Relaxed structures from a DFT study of these cases:
- a 2-atom Pt cluster on bare TaC(100)
- a single Pt adatom on bare TaC(100)
- a 3-atom Pt cluster on bare TaC(100)
- a 4-atom Pt cluster on bare TaC(100)
- a 5-atom Pt cluster on bare TaC(100)
- a 6-atom Pt cluster on bare TaC(100)

They can include metastable forms and reference structures, such as a clean host or a free molecule. Learned potentials proposed many of the starting structures, and made any amorphous part.

A slab (C52Pt2Ta52), relaxed in RPBE with the first 52 atoms held:
106
Lattice="11.3545 0 0 0 11.3545 0 0 0 25.2" pbc="T T F"
C 0 0 2
Ta 2.184 0.437 2
C 4.367 0.873 2
Ta 6.551 1.31 2
C 8.734 1.747 2
Ta 10.918 2.184 2
C 1.747 2.62 2
Ta 3.93 3.057 2
C 6.114 3.494 2
Ta 8.298 3.93 2
C 10.481 4.367 2
Ta 1.31 4.804 2
C 3.494 5.24 2
Ta 5.677 5.677 2
C 7.861 6.114 2
Ta 10.044 6.551 2
C 0.873 6.987 2
Ta 3.057 7.424 2
C 5.24 7.861 2
Ta 7.424 8.298 2
C 9.608 8.734 2
Ta 0.437 9.171 2
C 2.62 9.608 2
Ta 4.804 10.044 2
C 6.987 10.481 2
Ta 9.171 10.918 2
Ta 0 0 4.227
C 2.184 0.437 4.227
Ta 4.367 0.873 4.227
C 6.551 1.31 4.227
Ta 8.734 1.747 4.227
C 10.918 2.184 4.227
Ta 1.747 2.62 4.227
C 3.93 3.057 4.227
Ta 6.114 3.494 4.227
C 8.298 3.93 4.227
Ta 10.481 4.367 4.227
C 1.31 4.804 4.227
Ta 3.494 5.24 4.227
C 5.677 5.677 4.227
Ta 7.861 6.114 4.227
C 10.044 6.551 4.227
Ta 0.873 6.987 4.227
C 3.057 7.424 4.227
Ta 5.24 7.861 4.227
C 7.424 8.298 4.227
Ta 9.608 8.734 4.227
C 0.437 9.171 4.227
Ta 2.62 9.608 4.227
C 4.804 10.044 4.227
Ta 6.987 10.481 4.227
C 9.171 10.918 4.227
Ta 6.55 1.309 6.423
Ta 3.931 3.058 6.423
Ta 5.676 5.683 6.438
Ta 10.043 6.551 6.423
Ta 3.063 7.425 6.438
Ta 7.418 8.296 6.438
Ta 0.438 9.171 6.423
Ta 4.805 10.038 6.439
Ta 2.171 0.444 6.456
C 4.364 0.871 6.503
C 8.728 1.746 6.522
Ta 10.918 2.184 6.5
C 1.753 2.622 6.522
C 6.117 3.496 6.503
Ta 8.311 3.923 6.456
C 10.48 4.373 6.522
Ta 1.302 4.791 6.456
C 3.492 5.24 6.503
C 7.862 6.113 6.503
C 0.876 6.984 6.503
C 5.24 7.861 6.499
C 9.605 8.737 6.503
C 2.619 9.609 6.503
C 6.989 10.482 6.503
Ta 9.178 10.931 6.456
C 0.001 11.348 6.522
Ta 4.372 0.866 8.6
C 10.918 2.182 8.588
Ta 6.109 3.501 8.6
Ta 3.496 5.248 8.606
Ta 7.853 6.116 8.606
Ta 0.881 6.992 8.6
Ta 5.24 7.861 8.606
Ta 9.6 8.73 8.6
Ta 2.628 9.606 8.606
Ta 6.985 10.473 8.606
Ta 8.697 1.74 8.667
Ta 1.784 2.626 8.668
Ta 10.475 4.404 8.668
Ta 0.006 11.318 8.666
C 2.188 0.43 8.785
C 6.552 1.312 8.793
C 3.929 3.055 8.793
C 8.292 3.937 8.784
C 1.317 4.809 8.783
C 5.682 5.676 8.796
C 10.046 6.549 8.793
C 3.056 7.419 8.796
C 7.426 8.302 8.796
C 0.435 9.172 8.793
C 4.799 10.046 8.796
C 9.165 10.913 8.785
Pt 10.919 2.197 10.595
Pt 10.927 2.232 12.966

A slab (C52Pt2Ta52), relaxed in PBEsol with the first 52 atoms held:
106
Lattice="11.3545 0 0 0 11.3545 0 0 0 25.2" pbc="T T F"
C 0 0 2
Ta 2.184 0.437 2
C 4.367 0.873 2
Ta 6.551 1.31 2
C 8.734 1.747 2
Ta 10.918 2.184 2
C 1.747 2.62 2
Ta 3.93 3.057 2
C 6.114 3.494 2
Ta 8.298 3.93 2
C 10.481 4.367 2
Ta 1.31 4.804 2
C 3.494 5.24 2
Ta 5.677 5.677 2
C 7.861 6.114 2
Ta 10.044 6.551 2
C 0.873 6.987 2
Ta 3.057 7.424 2
C 5.24 7.861 2
Ta 7.424 8.298 2
C 9.608 8.734 2
Ta 0.437 9.171 2
C 2.62 9.608 2
Ta 4.804 10.044 2
C 6.987 10.481 2
Ta 9.171 10.918 2
Ta 0 0 4.227
C 2.184 0.437 4.227
Ta 4.367 0.873 4.227
C 6.551 1.31 4.227
Ta 8.734 1.747 4.227
C 10.918 2.184 4.227
Ta 1.747 2.62 4.227
C 3.93 3.057 4.227
Ta 6.114 3.494 4.227
C 8.298 3.93 4.227
Ta 10.481 4.367 4.227
C 1.31 4.804 4.227
Ta 3.494 5.24 4.227
C 5.677 5.677 4.227
Ta 7.861 6.114 4.227
C 10.044 6.551 4.227
Ta 0.873 6.987 4.227
C 3.057 7.424 4.227
Ta 5.24 7.861 4.227
C 7.424 8.298 4.227
Ta 9.608 8.734 4.227
C 0.437 9.171 4.227
Ta 2.62 9.608 4.227
C 4.804 10.044 4.227
Ta 6.987 10.481 4.227
C 9.171 10.918 4.227
Ta 2.17 0.445 6.41
Ta 6.55 1.31 6.385
Ta 10.918 2.184 6.446
Ta 3.931 3.057 6.385
Ta 8.312 3.922 6.41
Ta 1.302 4.789 6.409
Ta 5.676 5.683 6.395
Ta 10.045 6.551 6.385
Ta 3.063 7.426 6.395
Ta 7.418 8.296 6.395
Ta 0.436 9.171 6.385
Ta 4.806 10.038 6.395
Ta 9.179 10.932 6.409
C 4.363 0.871 6.459
C 8.727 1.745 6.475
C 1.754 2.622 6.476
C 6.118 3.496 6.459
C 10.479 4.374 6.475
C 3.491 5.239 6.46
C 7.862 6.112 6.46
C 0.876 6.983 6.459
C 5.24 7.861 6.457
C 9.605 8.738 6.459
C 2.619 9.61 6.46
C 6.989 10.482 6.46
C 0.002 11.347 6.475
Ta 4.373 0.866 8.522
C 10.917 2.182 8.5
Ta 6.109 3.501 8.522
Ta 3.495 5.248 8.527
Ta 7.853 6.115 8.527
Ta 0.881 6.993 8.522
Ta 5.24 7.861 8.527
Ta 9.601 8.729 8.522
Ta 2.628 9.607 8.527
Ta 6.987 10.473 8.527
Ta 8.698 1.74 8.584
Ta 1.783 2.627 8.585
Ta 10.474 4.403 8.585
Ta 0.006 11.319 8.584
C 2.187 0.431 8.693
C 6.554 1.312 8.7
C 3.927 3.055 8.7
C 8.293 3.936 8.692
C 1.316 4.808 8.692
C 5.682 5.676 8.7
C 10.046 6.547 8.7
C 3.056 7.419 8.7
C 7.426 8.302 8.7
C 0.435 9.174 8.701
C 4.799 10.046 8.7
C 9.165 10.914 8.693
Pt 10.92 2.193 10.464
Pt 10.927 2.233 12.792

A slab (C52Pt3Ta52), relaxed in r2SCAN+rVV10 with the first 52 atoms held:
107
Lattice="11.3545 0 0 0 11.3545 0 0 0 25.2" pbc="T T F"
C 0 0 2
Ta 2.184 0.437 2
C 4.367 0.873 2
Ta 6.551 1.31 2
C 8.734 1.747 2
Ta 10.918 2.184 2
C 1.747 2.62 2
Ta 3.93 3.057 2
C 6.114 3.494 2
Ta 8.298 3.93 2
C 10.481 4.367 2
Ta 1.31 4.804 2
C 3.494 5.24 2
Ta 5.677 5.677 2
C 7.861 6.114 2
Ta 10.044 6.551 2
C 0.873 6.987 2
Ta 3.057 7.424 2
C 5.24 7.861 2
Ta 7.424 8.298 2
C 9.608 8.734 2
Ta 0.437 9.171 2
C 2.62 9.608 2
Ta 4.804 10.044 2
C 6.987 10.481 2
Ta 9.171 10.918 2
Ta 0 0 4.227
C 2.184 0.437 4.227
Ta 4.367 0.873 4.227
C 6.551 1.31 4.227
Ta 8.734 1.747 4.227
C 10.918 2.184 4.227
Ta 1.747 2.62 4.227
C 3.93 3.057 4.227
Ta 6.114 3.494 4.227
C 8.298 3.93 4.227
Ta 10.481 4.367 4.227
C 1.31 4.804 4.227
Ta 3.494 5.24 4.227
C 5.677 5.677 4.227
Ta 7.861 6.114 4.227
C 10.044 6.551 4.227
Ta 0.873 6.987 4.227
C 3.057 7.424 4.227
Ta 5.24 7.861 4.227
C 7.424 8.298 4.227
Ta 9.608 8.734 4.227
C 0.437 9.171 4.227
Ta 2.62 9.608 4.227
C 4.804 10.044 4.227
Ta 6.987 10.481 4.227
C 9.171 10.918 4.227
Ta 6.541 1.314 6.377
Ta 10.935 2.176 6.398
Ta 8.28 3.938 6.398
Ta 1.32 4.8 6.377
Ta 10.032 6.553 6.39
Ta 3.069 7.418 6.398
Ta 7.423 8.284 6.4
Ta 0.438 9.184 6.4
Ta 4.792 10.051 6.398
Ta 9.183 10.915 6.389
C 0.004 0.001 6.479
Ta 2.19 0.452 6.462
C 4.374 0.871 6.506
C 8.739 1.746 6.472
C 1.742 2.63 6.509
Ta 3.93 3.057 6.462
C 6.119 3.484 6.509
C 10.476 4.368 6.472
C 3.487 5.243 6.506
Ta 5.671 5.662 6.462
C 7.857 6.112 6.479
C 0.869 6.993 6.472
C 5.243 7.861 6.479
C 9.608 8.734 6.47
C 2.618 9.608 6.479
C 6.992 10.476 6.472
Ta 8.752 1.739 8.534
Ta 10.463 4.375 8.534
Ta 0.851 6.995 8.536
Ta 9.607 8.734 8.544
Ta 7.009 10.474 8.536
C 2.141 0.378 8.603
Ta 4.436 0.812 8.634
Ta 1.666 2.671 8.639
C 3.93 3.057 8.581
Ta 6.194 3.443 8.639
Ta 3.425 5.302 8.634
C 5.719 5.736 8.603
Ta 7.894 6.143 8.568
Ta 5.255 7.909 8.563
Ta 2.605 9.56 8.563
Ta 11.321 11.326 8.568
C 6.557 1.305 8.709
C 10.905 2.187 8.729
C 8.31 3.927 8.729
C 1.304 4.809 8.709
C 10.055 6.555 8.732
C 3.051 7.426 8.746
C 7.431 8.305 8.72
C 0.429 9.164 8.72
C 4.809 10.043 8.746
C 9.16 10.913 8.732
Pt 2.457 0.867 10.507
Pt 5.405 5.247 10.507
Pt 3.931 3.057 10.56

A slab (C52Pt3Ta52), relaxed in r2SCAN+rVV10 with the first 52 atoms held:
107
Lattice="11.3545 0 0 0 11.3545 0 0 0 25.2" pbc="T T F"
C 0 0 2
Ta 2.184 0.437 2
C 4.367 0.873 2
Ta 6.551 1.31 2
C 8.734 1.747 2
Ta 10.918 2.184 2
C 1.747 2.62 2
Ta 3.93 3.057 2
C 6.114 3.494 2
Ta 8.298 3.93 2
C 10.481 4.367 2
Ta 1.31 4.804 2
C 3.494 5.24 2
Ta 5.677 5.677 2
C 7.861 6.114 2
Ta 10.044 6.551 2
C 0.873 6.987 2
Ta 3.057 7.424 2
C 5.24 7.861 2
Ta 7.424 8.298 2
C 9.608 8.734 2
Ta 0.437 9.171 2
C 2.62 9.608 2
Ta 4.804 10.044 2
C 6.987 10.481 2
Ta 9.171 10.918 2
Ta 0 0 4.227
C 2.184 0.437 4.227
Ta 4.367 0.873 4.227
C 6.551 1.31 4.227
Ta 8.734 1.747 4.227
C 10.918 2.184 4.227
Ta 1.747 2.62 4.227
C 3.93 3.057 4.227
Ta 6.114 3.494 4.227
C 8.298 3.93 4.227
Ta 10.481 4.367 4.227
C 1.31 4.804 4.227
Ta 3.494 5.24 4.227
C 5.677 5.677 4.227
Ta 7.861 6.114 4.227
C 10.044 6.551 4.227
Ta 0.873 6.987 4.227
C 3.057 7.424 4.227
Ta 5.24 7.861 4.227
C 7.424 8.298 4.227
Ta 9.608 8.734 4.227
C 0.437 9.171 4.227
Ta 2.62 9.608 4.227
C 4.804 10.044 4.227
Ta 6.987 10.481 4.227
C 9.171 10.918 4.227
Ta 6.548 1.317 6.387
Ta 10.931 2.186 6.402
Ta 3.928 3.049 6.419
Ta 8.288 3.936 6.399
Ta 1.31 4.803 6.379
Ta 5.687 5.672 6.399
Ta 10.046 6.558 6.419
Ta 3.044 7.421 6.402
Ta 7.427 8.29 6.387
Ta 4.801 10.056 6.4
Ta 9.174 10.905 6.4
C 11.34 0.009 6.505
Ta 2.176 0.426 6.468
C 4.37 0.875 6.495
C 8.735 1.749 6.473
C 1.749 2.623 6.493
C 6.112 3.492 6.473
C 10.479 4.37 6.476
C 3.496 5.238 6.476
C 7.862 6.115 6.473
C 0.871 6.984 6.493
C 5.24 7.858 6.473
C 9.604 8.732 6.495
Ta 0.445 9.181 6.467
C 2.635 9.599 6.505
C 6.987 10.481 6.475
C 2.208 0.469 8.536
Ta 8.713 1.761 8.54
Ta 6.114 3.503 8.549
Ta 10.469 4.36 8.545
Ta 3.505 5.247 8.545
Ta 7.861 6.105 8.549
Ta 5.262 7.847 8.54
C 0.412 9.139 8.536
Ta 6.987 10.481 8.539
Ta 11.27 0.059 8.636
Ta 4.405 0.895 8.6
Ta 1.758 2.665 8.598
Ta 0.862 6.942 8.598
Ta 9.57 8.712 8.6
Ta 2.705 9.548 8.636
C 6.552 1.309 8.732
C 10.91 2.184 8.72
C 3.936 3.06 8.72
C 8.301 3.934 8.728
C 1.31 4.804 8.738
C 5.674 5.674 8.727
C 10.039 6.548 8.72
C 3.065 7.423 8.72
C 7.422 8.298 8.732
C 4.806 10.035 8.718
C 9.168 10.927 8.718
Pt 2.071 0.271 10.497
Pt 0.55 9.337 10.497
Pt 1.312 10.48 12.57

A slab (C52Pt3Ta52), relaxed in RPBE with the first 52 atoms held:
107
Lattice="11.3545 0 0 0 11.3545 0 0 0 25.2" pbc="T T F"
C 0 0 2
Ta 2.184 0.437 2
C 4.367 0.873 2
Ta 6.551 1.31 2
C 8.734 1.747 2
Ta 10.918 2.184 2
C 1.747 2.62 2
Ta 3.93 3.057 2
C 6.114 3.494 2
Ta 8.298 3.93 2
C 10.481 4.367 2
Ta 1.31 4.804 2
C 3.494 5.24 2
Ta 5.677 5.677 2
C 7.861 6.114 2
Ta 10.044 6.551 2
C 0.873 6.987 2
Ta 3.057 7.424 2
C 5.24 7.861 2
Ta 7.424 8.298 2
C 9.608 8.734 2
Ta 0.437 9.171 2
C 2.62 9.608 2
Ta 4.804 10.044 2
C 6.987 10.481 2
Ta 9.171 10.918 2
Ta 0 0 4.227
C 2.184 0.437 4.227
Ta 4.367 0.873 4.227
C 6.551 1.31 4.227
Ta 8.734 1.747 4.227
C 10.918 2.184 4.227
Ta 1.747 2.62 4.227
C 3.93 3.057 4.227
Ta 6.114 3.494 4.227
C 8.298 3.93 4.227
Ta 10.481 4.367 4.227
C 1.31 4.804 4.227
Ta 3.494 5.24 4.227
C 5.677 5.677 4.227
Ta 7.861 6.114 4.227
C 10.044 6.551 4.227
Ta 0.873 6.987 4.227
C 3.057 7.424 4.227
Ta 5.24 7.861 4.227
C 7.424 8.298 4.227
Ta 9.608 8.734 4.227
C 0.437 9.171 4.227
Ta 2.62 9.608 4.227
C 4.804 10.044 4.227
Ta 6.987 10.481 4.227
C 9.171 10.918 4.227
Ta 6.542 1.313 6.412
Ta 10.933 2.177 6.433
Ta 8.282 3.937 6.433
Ta 1.319 4.8 6.412
Ta 10.035 6.553 6.424
Ta 3.067 7.418 6.433
Ta 7.424 8.287 6.436
Ta 0.437 9.182 6.436
Ta 4.794 10.05 6.434
Ta 9.181 10.915 6.424
C 0.004 0.001 6.505
Ta 2.189 0.449 6.486
C 4.372 0.872 6.534
C 8.738 1.746 6.497
C 1.744 2.627 6.537
Ta 3.93 3.057 6.486
C 6.117 3.487 6.537
C 10.477 4.367 6.497
C 3.489 5.242 6.534
Ta 5.672 5.665 6.486
C 7.857 6.113 6.505
C 0.869 6.992 6.497
C 5.244 7.86 6.505
C 9.608 8.734 6.497
C 2.617 9.608 6.505
C 6.992 10.476 6.497
Ta 8.749 1.74 8.589
Ta 10.466 4.373 8.589
Ta 7.895 6.138 8.623
Ta 0.854 6.995 8.591
Ta 5.254 7.904 8.619
Ta 9.608 8.734 8.6
Ta 2.607 9.564 8.619
Ta 7.007 10.473 8.591
Ta 11.32 11.331 8.623
C 2.148 0.39 8.675
Ta 4.426 0.819 8.689
Ta 1.675 2.663 8.694
C 3.93 3.057 8.655
Ta 6.186 3.451 8.694
Ta 3.434 5.295 8.689
C 5.712 5.724 8.675
C 6.558 1.304 8.774
C 10.903 2.187 8.798
C 8.312 3.927 8.798
C 1.303 4.81 8.774
C 10.056 6.555 8.805
C 3.052 7.427 8.813
C 7.43 8.303 8.789
C 0.43 9.165 8.789
C 4.809 10.041 8.813
C 9.16 10.914 8.805
Pt 2.432 0.829 10.627
Pt 5.429 5.286 10.627
Pt 3.93 3.057 10.671

A slab (C52Pt3Ta52), relaxed in PBEsol with the first 52 atoms held:
107
Lattice="11.3545 0 0 0 11.3545 0 0 0 25.2" pbc="T T F"
C 0 0 2
Ta 2.184 0.437 2
C 4.367 0.873 2
Ta 6.551 1.31 2
C 8.734 1.747 2
Ta 10.918 2.184 2
C 1.747 2.62 2
Ta 3.93 3.057 2
C 6.114 3.494 2
Ta 8.298 3.93 2
C 10.481 4.367 2
Ta 1.31 4.804 2
C 3.494 5.24 2
Ta 5.677 5.677 2
C 7.861 6.114 2
Ta 10.044 6.551 2
C 0.873 6.987 2
Ta 3.057 7.424 2
C 5.24 7.861 2
Ta 7.424 8.298 2
C 9.608 8.734 2
Ta 0.437 9.171 2
C 2.62 9.608 2
Ta 4.804 10.044 2
C 6.987 10.481 2
Ta 9.171 10.918 2
Ta 0 0 4.227
C 2.184 0.437 4.227
Ta 4.367 0.873 4.227
C 6.551 1.31 4.227
Ta 8.734 1.747 4.227
C 10.918 2.184 4.227
Ta 1.747 2.62 4.227
C 3.93 3.057 4.227
Ta 6.114 3.494 4.227
C 8.298 3.93 4.227
Ta 10.481 4.367 4.227
C 1.31 4.804 4.227
Ta 3.494 5.24 4.227
C 5.677 5.677 4.227
Ta 7.861 6.114 4.227
C 10.044 6.551 4.227
Ta 0.873 6.987 4.227
C 3.057 7.424 4.227
Ta 5.24 7.861 4.227
C 7.424 8.298 4.227
Ta 9.608 8.734 4.227
C 0.437 9.171 4.227
Ta 2.62 9.608 4.227
C 4.804 10.044 4.227
Ta 6.987 10.481 4.227
C 9.171 10.918 4.227
Ta 2.189 0.451 6.448
Ta 6.542 1.312 6.37
Ta 10.934 2.176 6.389
Ta 3.93 3.057 6.445
Ta 8.282 3.938 6.389
Ta 1.319 4.802 6.37
Ta 5.671 5.663 6.447
Ta 10.032 6.553 6.382
Ta 3.068 7.419 6.39
Ta 7.424 8.285 6.392
Ta 0.436 9.184 6.392
Ta 4.793 10.049 6.39
Ta 9.183 10.916 6.381
C 0.003 0.002 6.463
C 4.374 0.869 6.485
C 8.739 1.746 6.455
C 1.741 2.63 6.488
C 6.12 3.484 6.488
C 10.476 4.368 6.455
C 3.486 5.244 6.485
C 7.857 6.112 6.463
C 0.869 6.994 6.455
C 5.244 7.86 6.463
C 9.608 8.734 6.455
C 2.617 9.608 6.463
C 6.992 10.474 6.455
Ta 8.751 1.739 8.511
Ta 10.464 4.375 8.511
Ta 7.895 6.14 8.546
Ta 0.852 6.996 8.514
Ta 5.254 7.905 8.542
Ta 9.608 8.734 8.522
Ta 2.607 9.563 8.542
Ta 7.009 10.472 8.514
Ta 11.32 11.329 8.546
C 2.143 0.382 8.589
Ta 4.438 0.814 8.603
Ta 1.667 2.671 8.607
C 3.93 3.057 8.56
Ta 6.194 3.442 8.607
Ta 3.423 5.3 8.603
C 5.718 5.732 8.589
C 6.56 1.302 8.684
C 10.903 2.188 8.705
C 8.312 3.926 8.705
C 1.301 4.812 8.684
C 10.055 6.556 8.708
C 3.05 7.427 8.72
C 7.431 8.303 8.697
C 0.43 9.165 8.697
C 4.81 10.041 8.72
C 9.16 10.913 8.708
Pt 2.463 0.871 10.476
Pt 3.931 3.057 10.526
Pt 5.399 5.244 10.476

A slab (C52Pt3Ta52), relaxed in RPBE with the first 52 atoms held:
107
Lattice="11.3545 0 0 0 11.3545 0 0 0 25.2" pbc="T T F"
C 0 0 2
Ta 2.184 0.437 2
C 4.367 0.873 2
Ta 6.551 1.31 2
C 8.734 1.747 2
Ta 10.918 2.184 2
C 1.747 2.62 2
Ta 3.93 3.057 2
C 6.114 3.494 2
Ta 8.298 3.93 2
C 10.481 4.367 2
Ta 1.31 4.804 2
C 3.494 5.24 2
Ta 5.677 5.677 2
C 7.861 6.114 2
Ta 10.044 6.551 2
C 0.873 6.987 2
Ta 3.057 7.424 2
C 5.24 7.861 2
Ta 7.424 8.298 2
C 9.608 8.734 2
Ta 0.437 9.171 2
C 2.62 9.608 2
Ta 4.804 10.044 2
C 6.987 10.481 2
Ta 9.171 10.918 2
Ta 0 0 4.227
C 2.184 0.437 4.227
Ta 4.367 0.873 4.227
C 6.551 1.31 4.227
Ta 8.734 1.747 4.227
C 10.918 2.184 4.227
Ta 1.747 2.62 4.227
C 3.93 3.057 4.227
Ta 6.114 3.494 4.227
C 8.298 3.93 4.227
Ta 10.481 4.367 4.227
C 1.31 4.804 4.227
Ta 3.494 5.24 4.227
C 5.677 5.677 4.227
Ta 7.861 6.114 4.227
C 10.044 6.551 4.227
Ta 0.873 6.987 4.227
C 3.057 7.424 4.227
Ta 5.24 7.861 4.227
C 7.424 8.298 4.227
Ta 9.608 8.734 4.227
C 0.437 9.171 4.227
Ta 2.62 9.608 4.227
C 4.804 10.044 4.227
Ta 6.987 10.481 4.227
C 9.171 10.918 4.227
Ta 6.549 1.317 6.42
Ta 10.929 2.187 6.437
Ta 8.29 3.936 6.433
Ta 1.31 4.804 6.411
Ta 5.685 5.672 6.432
Ta 3.045 7.421 6.437
Ta 7.426 8.29 6.42
Ta 4.801 10.055 6.435
Ta 9.174 10.907 6.435
C 11.344 0.007 6.533
Ta 2.179 0.429 6.497
C 4.37 0.875 6.522
C 8.735 1.75 6.499
C 1.75 2.623 6.521
Ta 3.93 3.049 6.455
C 6.113 3.493 6.499
C 10.479 4.37 6.502
C 3.496 5.237 6.502
C 7.862 6.114 6.499
Ta 10.045 6.558 6.455
C 0.871 6.985 6.521
C 5.24 7.858 6.499
C 9.604 8.733 6.522
Ta 0.442 9.179 6.497
C 2.631 9.601 6.533
C 6.987 10.481 6.5
C 2.204 0.463 8.608
Ta 8.716 1.76 8.595
Ta 6.115 3.502 8.605
Ta 10.47 4.363 8.6
Ta 3.505 5.245 8.599
Ta 7.86 6.106 8.605
Ta 5.259 7.847 8.594
C 0.416 9.145 8.608
Ta 6.987 10.481 8.593
Ta 11.276 0.056 8.689
Ta 4.406 0.893 8.656
Ta 1.756 2.664 8.654
Ta 0.864 6.944 8.654
Ta 9.569 8.715 8.656
Ta 2.698 9.552 8.689
C 6.554 1.309 8.803
C 10.91 2.188 8.788
C 3.937 3.06 8.79
C 8.301 3.934 8.799
C 1.31 4.804 8.808
C 5.673 5.673 8.799
C 10.038 6.547 8.79
C 3.065 7.42 8.788
C 7.42 8.298 8.803
C 4.809 10.035 8.786
C 9.166 10.927 8.785
Pt 2.081 0.289 10.6
Pt 0.54 9.322 10.6
Pt 1.308 10.485 12.716

A slab (C52Pt3Ta52), relaxed in PBEsol with the first 52 atoms held:
107
Lattice="11.3545 0 0 0 11.3545 0 0 0 25.2" pbc="T T F"
C 0 0 2
Ta 2.184 0.437 2
C 4.367 0.873 2
Ta 6.551 1.31 2
C 8.734 1.747 2
Ta 10.918 2.184 2
C 1.747 2.62 2
Ta 3.93 3.057 2
C 6.114 3.494 2
Ta 8.298 3.93 2
C 10.481 4.367 2
Ta 1.31 4.804 2
C 3.494 5.24 2
Ta 5.677 5.677 2
C 7.861 6.114 2
Ta 10.044 6.551 2
C 0.873 6.987 2
Ta 3.057 7.424 2
C 5.24 7.861 2
Ta 7.424 8.298 2
C 9.608 8.734 2
Ta 0.437 9.171 2
C 2.62 9.608 2
Ta 4.804 10.044 2
C 6.987 10.481 2
Ta 9.171 10.918 2
Ta 0 0 4.227
C 2.184 0.437 4.227
Ta 4.367 0.873 4.227
C 6.551 1.31 4.227
Ta 8.734 1.747 4.227
C 10.918 2.184 4.227
Ta 1.747 2.62 4.227
C 3.93 3.057 4.227
Ta 6.114 3.494 4.227
C 8.298 3.93 4.227
Ta 10.481 4.367 4.227
C 1.31 4.804 4.227
Ta 3.494 5.24 4.227
C 5.677 5.677 4.227
Ta 7.861 6.114 4.227
C 10.044 6.551 4.227
Ta 0.873 6.987 4.227
C 3.057 7.424 4.227
Ta 5.24 7.861 4.227
C 7.424 8.298 4.227
Ta 9.608 8.734 4.227
C 0.437 9.171 4.227
Ta 2.62 9.608 4.227
C 4.804 10.044 4.227
Ta 6.987 10.481 4.227
C 9.171 10.918 4.227
Ta 6.549 1.317 6.381
Ta 10.931 2.188 6.393
Ta 3.929 3.048 6.408
Ta 8.288 3.936 6.39
Ta 1.31 4.804 6.374
Ta 5.687 5.672 6.39
Ta 10.046 6.56 6.408
Ta 3.043 7.42 6.393
Ta 7.426 8.291 6.381
Ta 4.8 10.055 6.392
Ta 9.175 10.908 6.392
C 11.342 0.01 6.485
Ta 2.178 0.427 6.452
C 4.372 0.875 6.477
C 8.736 1.75 6.456
C 1.75 2.624 6.475
C 6.112 3.493 6.457
C 10.478 4.372 6.459
C 3.497 5.236 6.459
C 7.863 6.115 6.457
C 0.87 6.984 6.475
C 5.239 7.857 6.456
C 9.602 8.733 6.477
Ta 0.442 9.181 6.452
C 2.633 9.598 6.485
C 6.987 10.481 6.457
C 2.208 0.469 8.523
Ta 8.714 1.761 8.517
Ta 6.114 3.502 8.526
Ta 10.47 4.362 8.522
Ta 3.505 5.246 8.522
Ta 7.861 6.106 8.526
Ta 5.261 7.847 8.517
C 0.412 9.139 8.523
Ta 6.987 10.481 8.516
Ta 11.271 0.059 8.606
Ta 4.406 0.894 8.574
Ta 1.756 2.665 8.571
Ta 0.864 6.943 8.571
Ta 9.569 8.714 8.574
Ta 2.704 9.549 8.606
C 6.554 1.31 8.708
C 10.909 2.187 8.697
C 3.936 3.059 8.697
C 8.301 3.935 8.703
C 1.31 4.804 8.714
C 5.674 5.673 8.703
C 10.039 6.549 8.697
C 3.065 7.421 8.697
C 7.421 8.298 8.708
C 4.808 10.035 8.694
C 9.167 10.928 8.694
Pt 2.067 0.264 10.47
Pt 0.554 9.343 10.47
Pt 1.311 10.48 12.544

A slab (C52Pt4Ta52), relaxed in r2SCAN+rVV10 with the first 52 atoms held:
108
Lattice="11.3545 0 0 0 11.3545 0 0 0 25.2" pbc="T T F"
C 0 0 2
Ta 2.184 0.437 2
C 4.367 0.873 2
Ta 6.551 1.31 2
C 8.734 1.747 2
Ta 10.918 2.184 2
C 1.747 2.62 2
Ta 3.93 3.057 2
C 6.114 3.494 2
Ta 8.298 3.93 2
C 10.481 4.367 2
Ta 1.31 4.804 2
C 3.494 5.24 2
Ta 5.677 5.677 2
C 7.861 6.114 2
Ta 10.044 6.551 2
C 0.873 6.987 2
Ta 3.057 7.424 2
C 5.24 7.861 2
Ta 7.424 8.298 2
C 9.608 8.734 2
Ta 0.437 9.171 2
C 2.62 9.608 2
Ta 4.804 10.044 2
C 6.987 10.481 2
Ta 9.171 10.918 2
Ta 0 0 4.227
C 2.184 0.437 4.227
Ta 4.367 0.873 4.227
C 6.551 1.31 4.227
Ta 8.734 1.747 4.227
C 10.918 2.184 4.227
Ta 1.747 2.62 4.227
C 3.93 3.057 4.227
Ta 6.114 3.494 4.227
C 8.298 3.93 4.227
Ta 10.481 4.367 4.227
C 1.31 4.804 4.227
Ta 3.494 5.24 4.227
C 5.677 5.677 4.227
Ta 7.861 6.114 4.227
C 10.044 6.551 4.227
Ta 0.873 6.987 4.227
C 3.057 7.424 4.227
Ta 5.24 7.861 4.227
C 7.424 8.298 4.227
Ta 9.608 8.734 4.227
C 0.437 9.171 4.227
Ta 2.62 9.608 4.227
C 4.804 10.044 4.227
Ta 6.987 10.481 4.227
C 9.171 10.918 4.227
Ta 6.549 1.299 6.38
Ta 3.925 3.042 6.375
Ta 8.31 3.94 6.395
Ta 1.305 4.779 6.396
Ta 5.683 5.702 6.396
Ta 10.032 6.541 6.394
Ta 3.062 7.439 6.375
Ta 0.438 9.182 6.38
Ta 9.171 10.918 6.404
Ta 2.187 0.437 6.455
C 4.375 0.879 6.505
C 8.742 1.754 6.474
Ta 10.938 2.175 6.458
C 1.757 2.621 6.497
C 6.118 3.502 6.47
C 10.484 4.363 6.476
C 3.494 5.24 6.47
C 7.858 6.118 6.476
C 0.869 6.979 6.47
C 5.231 7.86 6.497
Ta 7.403 8.306 6.458
C 9.6 8.727 6.474
C 2.612 9.602 6.505
Ta 4.8 10.044 6.455
C 6.99 10.488 6.494
C 11.352 11.348 6.494
Ta 6.118 3.514 8.529
Ta 3.494 5.241 8.529
Ta 0.869 6.967 8.529
C 2.178 0.443 8.574
Ta 4.422 0.944 8.636
Ta 8.708 1.777 8.552
C 10.861 2.224 8.648
Ta 1.795 2.692 8.622
Ta 10.466 4.394 8.56
Ta 7.876 6.088 8.56
Ta 5.193 7.789 8.622
C 7.481 8.257 8.648
Ta 9.634 8.704 8.552
Ta 2.566 9.537 8.636
C 4.809 10.038 8.574
Ta 7.045 10.548 8.616
Ta 11.297 11.287 8.616
C 6.551 1.316 8.723
C 3.935 3.068 8.712
C 8.292 3.928 8.731
C 1.312 4.817 8.727
C 5.675 5.664 8.727
C 10.049 6.553 8.731
C 3.052 7.413 8.712
C 0.436 9.165 8.724
C 9.171 10.918 8.743
Pt 2.404 0.297 10.539
Pt 0.173 1.788 10.531
Pt 6.815 8.693 10.532
Pt 4.583 10.184 10.539
